Relaxed surfaces of Ga3CuNi4 (Cmmm)

Miller indices refer to the conventional cell with roughly a = 7.5 Å, b = 6.7 Å, c = 3.7 Å. A slab's termination, or an adsorbate's site, needn't be the most stable one. Unless it was free, the lattice is the bulk crystal's, which may come from another functional.

A (221) slab (5 Cu, 15 Ga and 20 Ni atoms), relaxed in r2SCAN:
40
Lattice="5.0013 0 0 0.6186 9.0022 0 0 0 22.6197" pbc="T T F"
Ga 5.073 6.212 6.977
Ga 1.606 8.561 6.963
Ga 3.549 3.903 7.082
Cu 2.292 1.73 7.152
Ni 1.071 4.02 7.232
Ni 2.569 6.242 7.241
Ni 4.785 1.725 7.32
Ni 4.061 8.403 7.328
Ni 1.015 7.17 9.129
Ni 1.915 0.396 9.249
Ga 0.937 2.689 9.189
Ni 4.697 4.899 9.224
Ga 4.423 0.365 9.257
Ni 3.383 2.591 9.328
Cu 2.223 4.882 9.253
Ga 3.497 7.076 9.317
Ni 0.385 1.334 11.233
Ga 0.907 5.842 11.202
Ni 1.882 3.53 11.31
Ga 4.383 3.53 11.31
Cu 2.191 8.031 11.31
Ni 4.692 8.031 11.31
Ga 2.857 1.218 11.418
Ni 3.379 5.726 11.387
Ni 0.382 4.47 13.291
Ga 0.886 8.987 13.303
Cu 1.541 2.178 13.367
Ni 4.069 2.161 13.396
Ga 2.827 4.372 13.43
Ni 1.849 6.665 13.371
Ga 4.342 6.695 13.363
Ni 3.368 8.892 13.491
Ni 3.981 5.335 15.3
Ni 5.323 7.659 15.292
Ni 1.195 0.818 15.379
Ni 2.693 3.041 15.388
Ga 5.217 3.157 15.538
Cu 1.472 5.331 15.468
Ga 3.693 0.848 15.642
Ga 2.777 7.501 15.657

A (221) slab with H added as an adsorbate (10 Cu, 30 Ga, 1 H and 40 Ni atoms), relaxed in r2SCAN with the first 44 atoms held:
81
Lattice="-10.0026 0 0 4.3827 -9.0022 0 0 0 22.6197" pbc="T T F"
Ga -5.548 -2.79 5.727
Ga -0.547 -2.79 5.727
Ga -9.015 -0.441 5.713
Ga -4.014 -0.441 5.713
Ga -7.073 -5.099 5.832
Ga -2.071 -5.099 5.832
Cu -3.328 -7.273 5.902
Cu 1.674 -7.273 5.902
Ni -4.548 -4.983 5.982
Ni 0.453 -4.983 5.982
Ni -8.052 -2.76 5.991
Ni -3.051 -2.76 5.991
Ni -5.836 -7.277 6.07
Ni -0.835 -7.277 6.07
Ni -6.56 -0.599 6.078
Ni -1.559 -0.599 6.078
Ga -4.683 -6.314 7.939
Ga 0.319 -6.314 7.939
Ni -4.605 -1.832 7.879
Ni 0.396 -1.832 7.879
Ni -3.704 -8.607 7.999
Ga -1.197 -8.637 8.007
Ni 1.297 -8.607 7.999
Ga 3.805 -8.637 8.007
Ni -5.925 -4.103 7.974
Cu -3.396 -4.12 8.003
Ni -0.923 -4.103 7.974
Cu 1.605 -4.12 8.003
Ni -2.237 -6.412 8.078
Ni 2.764 -6.412 8.078
Ga -7.124 -1.926 8.067
Ga -2.123 -1.926 8.067
Ni -5.235 -7.668 9.983
Ni -0.233 -7.668 9.983
Ga -4.713 -3.16 9.952
Ga 0.288 -3.16 9.952
Ga -6.238 -5.472 10.06
Ni -3.738 -5.472 10.06
Ga -1.237 -5.472 10.06
Ni 1.264 -5.472 10.06
Cu -8.43 -0.971 10.06
Ni -5.929 -0.971 10.06
Cu -3.428 -0.971 10.06
Ni -0.928 -0.971 10.06
Ni -7.244 -3.276 10.136
Ni -2.238 -3.276 10.134
Ga -2.762 -7.788 10.173
Ga 2.237 -7.783 10.164
Ni -5.238 -4.536 12.033
Ni -0.234 -4.536 12.029
Ni -6.55 -6.847 12.139
Cu -4.076 -6.827 12.116
Ni -1.549 -6.842 12.139
Cu 0.923 -6.826 12.114
Ni -8.758 -2.342 12.128
Ga -6.267 -2.314 12.113
Ni -3.764 -2.34 12.112
Ga -1.27 -2.312 12.108
Ga -9.73 -0.017 12.051
Ga -4.734 -0.026 12.066
Ga -2.799 -4.627 12.188
Ga 2.22 -4.629 12.196
Ni -2.247 -0.111 12.233
Ni -7.242 -0.124 12.254
Ni -1.651 -3.66 14.045
Ni -0.324 -1.333 14.041
Ni -4.437 -8.169 14.131
Ni 0.564 -8.185 14.129
Ni -2.937 -5.952 14.139
Ni 2.067 -5.954 14.14
Ni -6.647 -3.631 14.112
Ni -5.328 -1.36 14.104
Cu 0.836 -3.667 14.214
Ga -5.414 -5.846 14.273
Ga -0.414 -5.838 14.273
Cu -4.144 -3.668 14.272
Ga -1.938 -8.138 14.397
Ga 3.06 -8.143 14.388
Ga -7.907 -1.467 14.394
Ga -2.841 -1.487 14.393
H -5.533 -2.77 14.985

A (221) slab with H added as an adsorbate (10 Cu, 30 Ga, 1 H and 40 Ni atoms), relaxed in r2SCAN with the first 44 atoms held:
81
Lattice="-10.0026 0 0 4.3827 -9.0022 0 0 0 22.6197" pbc="T T F"
Ga -5.548 -2.79 5.727
Ga -0.547 -2.79 5.727
Ga -9.015 -0.441 5.713
Ga -4.014 -0.441 5.713
Ga -7.073 -5.099 5.832
Ga -2.071 -5.099 5.832
Cu -3.328 -7.273 5.902
Cu 1.674 -7.273 5.902
Ni -4.548 -4.983 5.982
Ni 0.453 -4.983 5.982
Ni -8.052 -2.76 5.991
Ni -3.051 -2.76 5.991
Ni -5.836 -7.277 6.07
Ni -0.835 -7.277 6.07
Ni -6.56 -0.599 6.078
Ni -1.559 -0.599 6.078
Ga -4.683 -6.314 7.939
Ga 0.319 -6.314 7.939
Ni -4.605 -1.832 7.879
Ni 0.396 -1.832 7.879
Ni -3.704 -8.607 7.999
Ga -1.197 -8.637 8.007
Ni 1.297 -8.607 7.999
Ga 3.805 -8.637 8.007
Ni -5.925 -4.103 7.974
Cu -3.396 -4.12 8.003
Ni -0.923 -4.103 7.974
Cu 1.605 -4.12 8.003
Ni -2.237 -6.412 8.078
Ni 2.764 -6.412 8.078
Ga -7.124 -1.926 8.067
Ga -2.123 -1.926 8.067
Ni -5.235 -7.668 9.983
Ni -0.233 -7.668 9.983
Ga -4.713 -3.16 9.952
Ga 0.288 -3.16 9.952
Ga -6.238 -5.472 10.06
Ni -3.738 -5.472 10.06
Ga -1.237 -5.472 10.06
Ni 1.264 -5.472 10.06
Cu -8.43 -0.971 10.06
Ni -5.929 -0.971 10.06
Cu -3.428 -0.971 10.06
Ni -0.928 -0.971 10.06
Ni -7.238 -3.275 10.137
Ni -2.236 -3.27 10.136
Ga -2.764 -7.784 10.171
Ga 2.238 -7.783 10.156
Ni -5.223 -4.534 12.044
Ni -0.242 -4.531 12.045
Ni -6.55 -6.849 12.13
Cu -4.07 -6.819 12.132
Cu 0.928 -6.828 12.112
Ni -8.763 -2.339 12.118
Ga -6.271 -2.312 12.111
Ni -3.762 -2.349 12.126
Ga -1.276 -2.317 12.13
Ga -9.729 -0.019 12.052
Ga -4.733 -0.018 12.053
Ni -1.55 -6.839 12.153
Ga -2.783 -4.637 12.171
Ga 2.213 -4.633 12.178
Ni -7.247 -0.118 12.238
Ni -2.247 -0.111 12.223
Ni -6.637 -3.663 14.046
Ni -5.302 -1.341 14.041
Ni -0.297 -1.341 14.045
Ni -4.428 -8.183 14.132
Ni 0.57 -8.179 14.125
Ni 2.079 -5.963 14.134
Ni -1.651 -3.692 14.099
Ni -2.93 -5.933 14.185
Cu 0.86 -3.668 14.211
Ga -5.43 -5.855 14.259
Ga -0.377 -5.858 14.257
Cu -4.16 -3.657 14.266
Ga -1.941 -8.151 14.392
Ga 3.067 -8.156 14.389
Ga -7.843 -1.499 14.404
Ga -2.847 -1.468 14.382
H -2.78 -4.503 15.039

A (221) slab with Cl added as an adsorbate (1 Cl, 10 Cu, 30 Ga and 40 Ni atoms), relaxed in r2SCAN with the first 44 atoms held:
81
Lattice="-10.0026 0 0 4.3827 -9.0022 0 0 0 22.6197" pbc="T T F"
Ga -5.548 -2.79 5.727
Ga -0.547 -2.79 5.727
Ga -9.015 -0.441 5.713
Ga -4.014 -0.441 5.713
Ga -7.073 -5.099 5.832
Ga -2.071 -5.099 5.832
Cu -3.328 -7.273 5.902
Cu 1.674 -7.273 5.902
Ni -4.548 -4.983 5.982
Ni 0.453 -4.983 5.982
Ni -8.052 -2.76 5.991
Ni -3.051 -2.76 5.991
Ni -5.836 -7.277 6.07
Ni -0.835 -7.277 6.07
Ni -6.56 -0.599 6.078
Ni -1.559 -0.599 6.078
Ga -4.683 -6.314 7.939
Ga 0.319 -6.314 7.939
Ni -4.605 -1.832 7.879
Ni 0.396 -1.832 7.879
Ni -3.704 -8.607 7.999
Ga -1.197 -8.637 8.007
Ni 1.297 -8.607 7.999
Ga 3.805 -8.637 8.007
Ni -5.925 -4.103 7.974
Cu -3.396 -4.12 8.003
Ni -0.923 -4.103 7.974
Cu 1.605 -4.12 8.003
Ni -2.237 -6.412 8.078
Ni 2.764 -6.412 8.078
Ga -7.124 -1.926 8.067
Ga -2.123 -1.926 8.067
Ni -5.235 -7.668 9.983
Ni -0.233 -7.668 9.983
Ga -4.713 -3.16 9.952
Ga 0.288 -3.16 9.952
Ga -6.238 -5.472 10.06
Ni -3.738 -5.472 10.06
Ga -1.237 -5.472 10.06
Ni 1.264 -5.472 10.06
Cu -8.43 -0.971 10.06
Ni -5.929 -0.971 10.06
Cu -3.428 -0.971 10.06
Ni -0.928 -0.971 10.06
Ga -2.763 -7.784 10.137
Ni -7.239 -3.273 10.143
Ni -2.235 -3.274 10.134
Ga 2.237 -7.784 10.171
Ni -0.219 -4.532 12.046
Ga -9.728 -0.02 12.042
Ga -4.72 -0.022 12.049
Ni -1.549 -6.858 12.106
Cu -4.064 -6.835 12.092
Cu 0.944 -6.819 12.149
Ni -5.252 -4.528 12.051
Ni -8.762 -2.355 12.13
Ga -6.275 -2.325 12.143
Ni -3.76 -2.34 12.117
Ga -1.273 -2.313 12.107
Ni -6.553 -6.842 12.164
Ga -2.79 -4.635 12.167
Ga 2.217 -4.643 12.202
Ni -7.235 -0.107 12.204
Ni -2.242 -0.123 12.235
Ni -1.638 -3.675 14.039
Ni -5.276 -1.339 14.047
Ni -0.293 -1.342 14.034
Ni -4.408 -8.181 14.111
Ni 0.588 -8.208 14.136
Ni -2.892 -5.979 14.118
Ni -6.605 -3.699 14.124
Ni 2.119 -5.983 14.227
Ga -5.311 -5.886 14.198
Ga -0.431 -5.881 14.196
Cu -4.115 -3.678 14.208
Cu 0.82 -3.638 14.243
Ga -7.836 -1.434 14.326
Ga -1.911 -8.167 14.396
Ga 3.088 -8.18 14.384
Ga -2.826 -1.512 14.406
Cl -7.743 -4.515 15.971
